Relaxed structures from a DFT study of one Hf atom on free-standing monolayer 1T-SnS2 with one S vacancy in the upper face

They can include metastable forms and reference structures, such as a clean host or a free molecule. Learned potentials proposed many of the starting structures, and made any amorphous part.

A slab (HfS31Sn16), relaxed in r2SCAN+rVV10:
48
Lattice="14.6204 0 0 -7.3102 12.6617 0 0 0 17" pbc="T T F"
S -5.388 11.632 6.479
S 7.579 2.232 6.764
S 3.768 2.155 6.852
S -1.703 11.631 6.852
S 1.865 5.284 7.013
S 5.555 5.274 6.957
S 7.407 8.271 6.981
S 0.055 8.419 7.012
S 3.74 8.456 7.031
S 1.891 11.619 6.957
S 5.411 11.724 6.983
S 11.13 2.145 7.073
S -1.725 5.301 7.138
S 9.279 5.349 7.073
S 0.086 2.043 7.232
S -3.642 8.495 7.228
Sn 7.505 10.629 7.722
Sn 5.748 1.175 7.986
Sn 9.24 1.081 8.408
Sn 3.707 4.199 8.415
Sn 7.413 4.245 8.408
Sn 0.036 10.557 8.413
Sn 5.539 7.321 8.452
Sn 1.881 7.383 8.479
Sn 3.655 10.582 8.452
Sn -3.602 10.757 8.549
Sn 2.065 0.947 8.552
Sn 0.11 4.213 8.608
Sn 11.068 4.246 8.556
Sn -1.749 7.434 8.605
Sn 12.854 1.099 8.655
Sn 9.236 7.366 8.654
S 7.264 0.088 9.752
S 5.565 3.031 9.753
S 9.171 3.151 9.913
S 3.747 6.3 9.907
S 1.875 9.54 9.906
S 10.959 0.011 9.969
S 2 3.295 10.012
S 7.345 6.27 9.968
S 0.1 6.355 10.01
S -1.601 9.53 10.01
S -1.791 3.204 10.079
S -3.574 6.294 10.078
S 5.291 9.352 10.152
S -0.116 0.217 10.488
S -5.327 9.237 10.487
Hf 7.317 10.523 10.521

A slab (HfS31Sn16, net moment 2 μB), relaxed in r2SCAN+rVV10:
48
Lattice="14.6204 0 0 -7.3102 12.6617 0 0 0 17" pbc="T T F"
S -0.146 2.353 6.718
S -5.354 11.366 6.722
S 3.796 2.194 7.002
S -1.906 5.314 7.134
S -3.666 8.364 7.135
S 7.354 2.106 7.244
S 1.818 5.259 7.223
S 5.497 5.318 7.243
S 9.09 5.251 7.222
S 0.002 8.449 7.215
S -1.854 11.616 7.227
S 3.641 8.428 7.314
S 5.373 11.544 7.253
S 1.805 11.607 7.317
S 11.029 2.043 7.363
S 7.28 8.535 7.364
Sn 1.7 0.987 7.531
Sn -0.11 4.209 8.514
Sn -3.728 10.471 8.52
Sn 5.504 1.06 8.613
Sn 3.665 4.242 8.612
Sn -1.847 7.381 8.639
Sn 7.305 4.22 8.701
Sn 10.944 4.213 8.69
Sn 1.803 7.395 8.729
Sn 9.117 7.375 8.69
Sn -0.01 10.532 8.732
Sn 9.156 1.036 8.794
Sn 12.897 0.981 8.816
Sn 5.471 7.415 8.791
Sn 3.655 10.554 8.786
Sn 7.297 10.681 8.825
S 5.377 3.107 10.106
S -0.026 6.287 10.083
S 10.929 6.313 10.114
S -1.885 9.504 10.086
S 7.211 0.021 10.186
Hf 1.171 0.696 10.22
S 1.659 3.024 10.153
S 9.094 3.172 10.196
S -1.808 3.374 10.165
S 3.621 6.241 10.182
S 7.29 6.292 10.195
S -5.298 9.409 10.167
S 1.803 9.486 10.216
S -3.884 12.6 10.153
S 5.434 9.472 10.282
S 3.613 12.637 10.281

A slab (HfS31Sn16, net moment 2 μB), relaxed in r2SCAN+rVV10:
48
Lattice="14.6204 0 0 -7.3102 12.6617 0 0 0 17" pbc="T T F"
Hf 12.779 1.063 6.598
S 0.121 2.369 6.851
S 5.319 11.374 6.854
S 10.759 2.23 7.106
S -1.84 5.321 7.347
S 1.831 5.331 7.291
S 5.509 5.259 7.326
S 3.608 8.409 7.291
S 1.784 11.594 7.347
S 3.619 2.076 7.429
S 7.281 2.085 7.385
S 9.145 5.314 7.386
S -3.68 8.465 7.441
S -0.042 8.465 7.355
S 7.321 8.49 7.432
S -5.423 11.567 7.406
S -1.86 11.615 7.44
Sn 0.021 4.281 8.738
Sn 3.613 10.5 8.738
Sn 9.133 1.007 8.811
Sn 3.654 4.234 8.793
Sn 7.317 4.216 8.812
Sn 11.004 4.25 8.813
Sn 1.807 7.396 8.787
Sn 5.47 7.378 8.793
Sn 1.797 1.054 8.914
Sn 5.467 1.058 8.899
Sn -1.842 7.427 8.865
Sn 9.127 7.397 8.901
Sn -0.043 10.543 8.865
Sn -3.687 10.57 8.928
Sn 7.297 10.575 8.922
Sn 13.268 0.779 9.352
S 9.221 3.116 10.227
S -1.725 3.154 10.249
S 3.671 6.32 10.235
S 3.716 12.575 10.248
S 7.349 0.013 10.329
S 5.503 3.189 10.3
S 1.787 3.363 10.28
S -0.007 6.343 10.259
S 7.299 6.299 10.3
S 10.973 6.291 10.331
S 5.288 9.43 10.281
S 1.813 9.495 10.259
S 3.668 0.008 10.4
S -1.854 9.511 10.363
S 9.138 9.48 10.402

A slab (HfS31Sn16, net moment 2 μB), relaxed in r2SCAN+rVV10:
48
Lattice="14.6204 0 0 -7.3102 12.6617 0 0 0 17" pbc="T T F"
Hf -0.026 0.051 6.122
S -5.508 11.64 7.035
S -0.011 2.138 7.133
S 5.479 11.634 7.087
S 3.676 2.116 7.839
S 5.478 5.282 7.84
S 9.15 5.282 7.846
S 7.317 8.419 7.824
S 7.314 2.101 7.851
S 10.96 2.114 7.857
S -1.774 5.277 7.863
S 1.775 5.277 7.856
S 0 8.447 7.872
S -3.626 8.504 7.876
S 3.63 8.499 7.863
S -1.862 11.558 7.88
S 1.862 11.563 7.874
Sn 1.741 0.999 9.209
Sn 12.883 1.003 9.248
Sn 7.316 10.666 9.173
Sn 5.469 1.061 9.311
Sn 9.154 1.062 9.313
Sn 3.652 4.208 9.296
Sn 7.312 4.225 9.311
Sn 10.972 4.209 9.307
Sn -1.83 7.382 9.322
Sn 1.836 7.383 9.316
Sn 5.496 7.404 9.293
Sn 9.13 7.404 9.302
Sn 0.004 10.561 9.327
Sn 0.002 4.373 9.471
Sn -3.506 10.47 9.519
Sn 3.518 10.475 9.495
S 3.673 6.327 10.746
S 7.311 0.018 10.761
S -1.792 3.246 10.77
S 1.796 3.234 10.754
S 5.483 3.172 10.775
S 9.137 3.173 10.78
S 7.31 6.339 10.77
S 10.952 6.328 10.755
S -5.412 9.498 10.764
S 5.419 9.502 10.751
S -3.606 12.603 10.779
S 3.602 12.598 10.783
S 0.006 6.412 10.854
S -1.738 9.446 10.878
S 1.754 9.448 10.866

A slab (HfS31Sn16, net moment 2 μB), relaxed in r2SCAN+rVV10:
48
Lattice="14.6204 0 0 -7.3102 12.6617 0 0 0 17" pbc="T T F"
Sn 7.25 10.479 6.119
S 7.614 2.246 7.44
S 3.787 2.159 7.55
S 5.551 5.295 7.626
S 3.657 8.404 7.631
S -1.686 11.639 7.55
S 1.911 11.598 7.63
S 11.179 2.131 7.733
S 1.861 5.258 7.675
S 9.297 5.387 7.729
S 0.035 8.422 7.675
S -1.73 5.292 7.785
S 7.344 8.47 7.801
S -5.701 11.443 7.756
S 5.558 11.565 7.803
S 0.141 2.046 7.9
S -3.607 8.535 7.894
Sn 5.774 1.186 8.654
Sn 9.277 1.068 9.071
Sn 3.729 4.197 9.077
Sn 7.425 4.277 9.068
Sn 1.864 7.369 9.129
Sn 5.461 7.353 9.135
Sn 3.649 10.49 9.138
Sn 0.049 10.57 9.08
Sn 11.079 4.247 9.215
Sn 12.913 1.113 9.332
Sn 0.113 4.221 9.254
Sn -1.738 7.425 9.253
Sn 9.281 7.401 9.326
Sn 2.026 1.023 9.42
Sn -3.554 10.678 9.413
Hf 7.368 10.548 9.563
S 7.292 0.091 10.427
S 5.588 3.049 10.425
S 9.2 3.163 10.561
S 3.709 6.286 10.582
S 7.366 6.316 10.59
S 5.419 9.42 10.641
S 1.848 9.507 10.584
S 3.704 12.66 10.593
S -1.753 3.207 10.744
S 1.998 3.337 10.72
S -3.548 6.316 10.742
S 0.093 6.347 10.665
S -1.565 9.5 10.718
S 9.066 9.388 10.876
S 7.211 12.595 10.881

A slab (HfS31Sn16, net moment 2 μB), relaxed in r2SCAN+rVV10:
48
Lattice="14.6204 0 0 -7.3102 12.6617 0 0 0 17" pbc="T T F"
Sn 7.775 10.075 5.897
S 5.887 11.308 7.057
S -5.332 11.424 7.541
S -0.026 2.284 7.855
S -3.6 8.406 7.925
S 7.325 8.481 7.935
S -1.756 11.596 7.935
S 10.944 2.037 8.039
S 7.295 2.115 8.015
S -1.865 5.282 8
S 1.841 5.314 8.025
S 5.427 5.302 8.007
S 9.128 5.274 7.992
S 0.025 8.442 8.038
S 3.534 2.048 8.07
S 3.598 8.552 8.123
S 1.887 11.559 8.104
Hf 7.261 10.997 9.008
Sn -3.624 10.542 9.338
Sn 12.87 0.999 9.376
Sn 5.442 1.052 9.447
Sn -0.027 4.185 9.419
Sn 7.281 4.251 9.435
Sn 9.165 7.45 9.4
Sn 9.117 1.065 9.545
Sn 3.613 4.196 9.49
Sn 10.955 4.196 9.467
Sn 1.785 7.349 9.531
Sn -1.834 7.358 9.466
Sn 5.403 7.437 9.457
Sn -0.051 10.548 9.494
Sn 1.671 1.023 9.57
Sn 3.437 10.543 9.813
S 8.996 9.718 10.616
S 5.636 9.814 10.673
S 7.275 6.477 10.843
S 7.257 0.014 10.93
S 12.787 3.084 10.897
S 5.473 3.197 10.918
S 9.093 3.232 10.94
S -0.048 6.261 10.941
S 10.905 6.354 10.913
S -1.887 9.472 10.898
S -3.565 12.547 10.882
S 1.787 3.193 10.97
S 3.664 6.365 10.971
S 1.679 9.412 11.103
S 3.497 12.659 11.085

A slab (HfS31Sn16, net moment 2 μB), relaxed in r2SCAN+rVV10:
48
Lattice="14.6204 0 0 -7.3102 12.6617 0 0 0 17" pbc="T T F"
S -0.001 2.386 6.787
S -5.247 11.472 6.786
S 5.244 11.47 6.782
Hf -0.002 0.001 7.219
S -1.876 5.293 7.209
S 1.872 5.292 7.211
S -3.666 8.394 7.209
S -0.002 8.442 7.182
S 3.662 8.392 7.208
S -1.793 11.64 7.21
S 1.788 11.64 7.207
S 3.635 2.101 7.349
S 7.307 2.14 7.266
S 10.979 2.102 7.345
S 5.505 5.261 7.266
S 9.11 5.262 7.265
S 7.309 8.461 7.345
Sn -0.002 4.224 8.571
Sn -3.655 10.551 8.57
Sn 3.652 10.552 8.565
Sn 5.51 1.061 8.728
Sn 9.105 1.061 8.725
Sn 3.672 4.245 8.729
Sn 10.944 4.246 8.726
Sn -1.822 7.392 8.662
Sn 1.817 7.392 8.662
Sn 5.469 7.359 8.726
Sn 9.147 7.358 8.726
Sn -0.002 10.543 8.661
Sn 7.308 4.221 8.772
Sn 1.933 1.119 8.97
Sn 12.681 1.12 8.964
Sn 7.308 10.426 8.964
S -0.002 6.314 10.099
S -1.844 9.506 10.098
S 1.842 9.507 10.096
S 7.309 0 10.178
S 5.479 3.165 10.219
S 9.139 3.164 10.216
S -1.786 3.281 10.207
S 1.781 3.282 10.21
S -3.657 6.332 10.179
S 3.653 6.333 10.18
S 7.308 6.336 10.216
S -5.363 9.477 10.207
S 5.358 9.478 10.205
S -3.579 12.567 10.209
S 3.575 12.567 10.205

A slab (HfS31Sn16, net moment 2 μB), relaxed in r2SCAN+rVV10:
48
Lattice="14.6204 0 0 -7.3102 12.6617 0 0 0 17" pbc="T T F"
S 10.796 2.165 6.489
S 0.025 2.252 6.467
S 5.47 11.564 6.508
S 7.299 8.305 6.614
S -5.398 11.601 6.649
S 7.148 2.128 6.702
S -1.777 5.347 6.727
S 1.82 5.348 6.743
S 5.421 5.25 6.723
S 9.016 5.341 6.673
S 3.622 8.449 6.742
S 3.511 2.038 6.834
S -3.666 8.452 6.763
S 0.005 8.479 6.8
S -1.848 11.634 6.801
S 1.904 11.655 6.792
Hf 12.729 1.147 7.46
Sn 7.337 10.426 7.898
Sn 9 1.144 8.082
Sn 0.021 4.27 8.137
Sn 10.859 4.307 8.086
Sn 3.592 4.202 8.234
Sn 7.234 4.234 8.179
Sn -1.843 7.419 8.248
Sn 5.446 7.354 8.171
Sn 9.118 7.389 8.19
Sn 3.705 10.539 8.204
Sn -3.671 10.563 8.232
Sn 1.63 0.991 8.262
Sn 5.374 1.054 8.27
Sn 1.811 7.42 8.258
Sn -0.005 10.579 8.29
S 12.88 2.902 9.433
S 11.42 0.086 9.475
S 9.064 3.129 9.615
S 7.281 6.331 9.644
S 5.521 9.509 9.603
S 9.068 9.514 9.622
S 7.333 0.084 9.694
S 1.696 3.223 9.722
S 5.453 3.177 9.695
S -0.028 6.332 9.689
S 3.647 6.36 9.69
S 10.904 6.365 9.679
S -1.876 9.507 9.729
S 1.897 9.541 9.72
S -3.724 12.633 9.739
Sn 13.807 0.745 10.533

A slab (HfS31Sn16, net moment 2 μB), relaxed in r2SCAN+rVV10:
48
Lattice="14.6204 0 0 -7.3102 12.6617 0 0 0 17" pbc="T T F"
S -5.208 11.587 6.72
S 5.204 11.587 6.72
S 7.308 8.253 7.003
S -1.763 11.629 7.134
S 1.76 11.629 7.135
S 7.308 2.138 7.22
S 5.452 5.217 7.242
S 9.163 5.217 7.242
S -3.673 8.433 7.225
S -0.002 8.41 7.216
S 3.669 8.433 7.227
S -0.003 2.212 7.251
S -1.838 5.27 7.314
S 1.833 5.271 7.315
S 3.559 2.063 7.361
S 11.056 2.063 7.361
Sn 7.308 10.67 7.535
Sn -3.619 10.628 8.517
Sn 3.615 10.629 8.519
Sn 5.47 7.341 8.614
Sn 9.146 7.341 8.614
Sn -0.002 10.545 8.641
Sn 5.481 1.053 8.688
Sn 9.133 1.053 8.688
Sn 7.308 4.201 8.698
Sn -1.814 7.379 8.731
Sn 1.81 7.379 8.732
Sn 1.706 0.977 8.819
Sn 12.908 0.977 8.821
Sn -0.002 4.195 8.785
Sn 3.624 4.19 8.791
Sn 10.991 4.19 8.79
S 7.307 0.016 10.114
S 7.308 6.427 10.107
S -1.86 9.516 10.085
S 1.856 9.517 10.086
S 5.505 3.177 10.193
S 9.11 3.178 10.193
S -0.003 6.332 10.217
S 3.717 6.38 10.185
S 10.899 6.38 10.184
S -5.534 9.691 10.153
S 5.532 9.696 10.155
Hf 7.312 11.275 10.223
S -3.491 12.519 10.164
S 3.484 12.521 10.166
S -1.829 3.193 10.28
S 1.823 3.193 10.281

A slab (HfS31Sn16, net moment 2 μB), relaxed in r2SCAN+rVV10:
48
Lattice="14.6204 0 0 -7.3102 12.6617 0 0 0 17" pbc="T T F"
S 3.827 2.211 6.664
S -0.053 8.412 6.747
S 1.846 5.243 6.776
S -1.863 5.256 6.847
S 3.673 8.234 6.766
S -3.691 8.423 6.848
S -1.848 11.642 6.776
S 1.655 11.728 6.766
S -0.008 2.102 6.854
S 7.439 2.132 6.921
S 9.169 5.296 6.934
S 5.564 5.379 6.921
S -5.495 11.607 6.854
S 5.441 11.583 7.095
S 11.105 2.063 7.158
S 7.338 8.59 7.159
Sn 3.256 10.323 7.927
Sn 2.045 1.183 7.985
Sn 1.768 7.331 8.244
Sn -0.079 10.53 8.244
Sn 5.552 1.075 8.27
Sn 0.029 4.279 8.289
Sn 3.705 4.274 8.269
Sn -1.833 7.385 8.254
Sn -3.591 10.55 8.289
Sn 7.344 4.242 8.397
Sn 10.972 4.259 8.435
Sn 9.173 7.375 8.435
Sn 9.173 1.064 8.527
Sn 5.507 7.415 8.527
Sn 13.01 1.356 8.687
Sn 7.68 10.592 8.688
Hf 5.134 11.406 9.522
S 3.582 0.081 9.673
S 1.859 3.064 9.673
S 0.018 6.348 9.74
S 1.618 9.377 9.71
S -1.805 9.506 9.74
S 5.45 3.149 9.758
S 3.585 6.275 9.786
S -3.604 6.362 9.837
S -0.085 12.632 9.786
S 9.129 3.215 9.91
S 7.347 6.301 9.91
S -1.747 3.485 9.982
S -5.166 9.409 9.983
S 10.616 0.081 10.335
S 5.375 9.155 10.336

A slab (HfS31Sn16, net moment 2 μB), relaxed in r2SCAN+rVV10:
48
Lattice="14.6204 0 0 -7.3102 12.6617 0 0 0 17" pbc="T T F"
S 12.479 1.253 5.171
Hf 12.84 1.03 7.329
S 5.274 11.33 8.049
S 0.139 2.418 8.07
S 3.918 2.076 8.52
S 1.917 5.282 8.534
S 7.47 8.213 8.5
S 3.692 8.358 8.528
S 5.597 5.205 8.588
S 7.425 2.03 8.732
S 9.265 5.212 8.73
S -1.83 5.309 8.657
S 0.029 8.424 8.685
S 1.794 11.592 8.654
S 11.145 2.007 8.847
S -3.562 8.53 8.834
S -1.861 11.482 8.838
Sn 7.413 10.549 9.628
Sn 1.876 0.967 9.68
Sn 0.073 4.196 9.931
Sn 3.714 10.5 9.921
Sn 3.733 4.164 9.989
Sn 1.922 7.331 10.049
Sn 5.571 7.346 9.98
Sn 7.381 4.179 10.138
Sn 5.515 0.991 10.193
Sn 9.137 0.962 10.246
Sn 11.045 4.267 10.247
Sn -1.722 7.332 10.193
Sn 9.209 7.39 10.184
Sn 0.099 10.486 10.194
Sn 12.976 0.95 10.589
Sn -3.41 10.409 10.613
S 1.834 3.01 11.307
S 5.635 9.579 11.281
S 0.143 6.216 11.527
S 3.768 6.27 11.474
S 2.002 9.43 11.524
S 5.517 3.147 11.57
S 9.227 3.114 11.632
S -1.696 3.274 11.627
S 7.343 6.314 11.564
S 3.627 12.49 11.622
S -3.591 6.332 11.682
S -5.43 9.468 11.65
S -3.595 12.625 11.668
S 0.034 12.604 11.685
S -1.566 9.344 11.829

A slab (HfS31Sn16, net moment 2 μB), relaxed in r2SCAN+rVV10:
48
Lattice="14.6204 0 0 -7.3102 12.6617 0 0 0 17" pbc="T T F"
Sn 6.665 10.072 5.821
S -5.951 11.562 6.245
S 7.213 7.986 7.333
S 5.374 11.484 7.57
S 0.119 2.073 7.742
S 9.212 5.148 7.771
S 3.542 8.427 7.8
S -3.586 8.566 7.831
S -1.805 5.204 7.869
S 1.854 5.205 7.921
S 5.453 5.198 7.896
S -0.033 8.465 7.902
S 7.353 2.083 7.993
S 1.825 11.6 7.98
S -1.887 11.663 8.036
S 11.133 1.981 8.141
S 3.672 2.034 8.191
Hf -7.026 12.242 8.218
Sn 9.1 7.436 8.903
Sn 5.477 7.483 9.181
Sn 0.027 4.107 9.311
Sn 7.36 4.276 9.338
Sn -1.825 7.333 9.305
Sn 1.809 7.335 9.346
Sn 10.988 4.224 9.377
Sn 0.014 10.534 9.427
Sn 3.656 10.465 9.404
Sn 9.188 1.05 9.471
Sn 3.712 4.259 9.46
Sn -3.545 10.599 9.547
Sn 5.585 1.127 9.578
S -5.943 10.356 9.772
Sn 12.811 1.025 9.873
Sn 2.049 1.092 9.929
S 7.43 6.557 10.589
S 5.522 9.484 10.618
S 10.857 6.461 10.658
S -0.016 6.269 10.772
S 3.715 6.388 10.787
S 1.79 9.423 10.844
S 9.159 3.241 10.863
S 5.608 3.302 10.944
S -1.85 9.42 10.899
S 0.069 12.65 10.933
S -1.802 3.311 10.963
S 1.853 3.284 11.022
S 3.534 12.509 10.996
S -3.376 12.641 11.179

A slab (HfS31Sn16, net moment 2 μB), relaxed in r2SCAN+rVV10:
48
Lattice="14.6204 0 0 -7.3102 12.6617 0 0 0 17" pbc="T T F"
S -5.878 11.333 5.468
Sn -6.012 11.261 7.669
S 7.594 2.23 8.022
S 3.756 2.149 8.112
S 5.553 5.322 8.229
S -1.742 11.608 8.15
S 1.926 11.58 8.233
S 11.14 2.099 8.311
S 1.839 5.255 8.272
S 9.256 5.372 8.316
S 0.016 8.407 8.283
S 3.698 8.423 8.328
S -1.752 5.282 8.353
S 0.134 1.977 8.471
S -3.668 8.577 8.509
S 7.351 8.571 8.523
S 5.651 11.503 8.517
Sn 5.742 1.168 9.207
Sn 3.714 4.182 9.643
Sn 9.249 1.056 9.664
Sn 7.404 4.252 9.661
Sn 0.027 10.562 9.662
Sn 0.077 4.192 9.82
Sn 11.049 4.223 9.782
Sn 5.492 7.328 9.799
Sn -1.776 7.401 9.837
Sn 1.853 7.36 9.755
Sn 3.643 10.526 9.796
Sn 12.877 1.022 9.879
Sn 9.19 7.405 9.897
Sn 1.993 1.02 10.076
Sn -3.57 10.646 10.144
Hf 7.151 10.411 10.403
S 7.26 0.079 11.004
S 5.555 3.018 10.997
S 10.956 0.006 11.24
S 9.177 3.145 11.153
S 3.688 6.24 11.192
S 7.342 6.248 11.244
S 1.805 9.506 11.197
S -1.772 3.166 11.287
S 1.965 3.3 11.297
S -3.587 6.303 11.298
S 0.06 6.316 11.251
S -1.594 9.473 11.328
S 5.287 9.345 11.474
S 9.043 9.362 11.532
S 7.214 12.59 11.499

A slab (HfS31Sn16, net moment 2 μB), relaxed in r2SCAN+rVV10:
48
Lattice="14.6204 0 0 -7.3102 12.6617 0 0 0 17" pbc="T T F"
Sn 1.859 1.14 6.119
S 9.167 4.949 7.439
S -1.784 5.21 7.624
S 5.499 5.21 7.624
S 1.856 5.297 7.623
S -3.616 8.31 7.554
S 7.329 8.306 7.55
S 7.287 1.917 7.732
S 11.047 1.917 7.732
S 0.03 8.425 7.675
S 3.683 8.425 7.674
S 0.07 2.065 7.799
S 3.645 2.064 7.801
S 1.857 11.516 7.789
S -5.452 11.876 7.758
S -1.891 11.518 7.903
S 5.604 11.519 7.9
Sn 9.167 7.071 8.656
Sn 7.315 4.096 9.066
Sn 11.02 4.095 9.067
Sn 0.047 4.257 9.129
Sn 3.668 4.257 9.129
Sn -1.822 7.336 9.077
Sn 5.536 7.337 9.075
Sn 1.857 7.365 9.125
Sn 9.167 0.946 9.218
Sn 5.538 0.925 9.332
Sn 12.797 0.925 9.331
Sn 0.007 10.457 9.258
Sn 3.707 10.456 9.257
Sn -3.719 10.4 9.424
Sn 7.433 10.4 9.417
Hf 1.857 1.009 9.563
S 7.458 6.301 10.425
S 10.877 6.299 10.425
S -1.803 3.128 10.589
S 5.52 3.13 10.589
S 9.167 3.117 10.561
S 1.856 3.263 10.636
S -0.001 6.308 10.578
S 3.716 6.308 10.578
S -1.702 9.264 10.722
S 5.417 9.266 10.719
S 1.858 9.407 10.666
S 0.063 12.579 10.747
S 3.652 12.579 10.746
S 0.006 0.119 10.879
S 3.709 0.123 10.881

A slab (S31Sn16), relaxed in r2SCAN+rVV10:
47
Lattice="14.6204 0 0 -7.3102 12.6617 0 0 0 17" pbc="T T F"
Sn 7.302 10.495 6.353
S 3.794 2.199 7.519
S 10.814 2.203 7.516
S 7.307 8.199 7.476
S -5.319 11.66 7.538
S 5.301 11.665 7.521
S -0.005 2.004 7.584
S -1.828 5.255 7.632
S 1.818 5.253 7.633
S 3.611 8.417 7.646
S 7.305 2.111 7.67
S 5.482 5.322 7.684
S 9.129 5.324 7.686
S -3.622 8.421 7.651
S -0.005 8.414 7.687
S -1.836 11.58 7.74
S 1.824 11.58 7.737
Sn 2.026 1.121 8.799
Sn 12.583 1.123 8.792
Sn 5.519 1.042 9.139
Sn 9.092 1.043 9.137
Sn -0.006 4.221 9.072
Sn 3.681 4.263 9.098
Sn 7.306 4.265 9.131
Sn 10.93 4.265 9.099
Sn -1.832 7.376 9.144
Sn 1.823 7.375 9.143
Sn 5.489 7.488 9.162
Sn 9.122 7.49 9.166
Sn -3.702 10.466 9.205
Sn -0.004 10.521 9.183
Sn 3.693 10.466 9.195
S 3.551 0.05 10.511
S 11.064 0.049 10.505
S 1.788 3.028 10.455
S 12.821 3.028 10.452
S 7.308 0.01 10.647
S 5.468 3.155 10.575
S 9.143 3.154 10.575
S -3.63 6.287 10.592
S -0.004 6.27 10.585
S 3.621 6.287 10.591
S 7.304 6.349 10.594
S -5.42 9.461 10.6
S -1.803 9.475 10.633
S 1.799 9.474 10.63
S 5.421 9.469 10.585
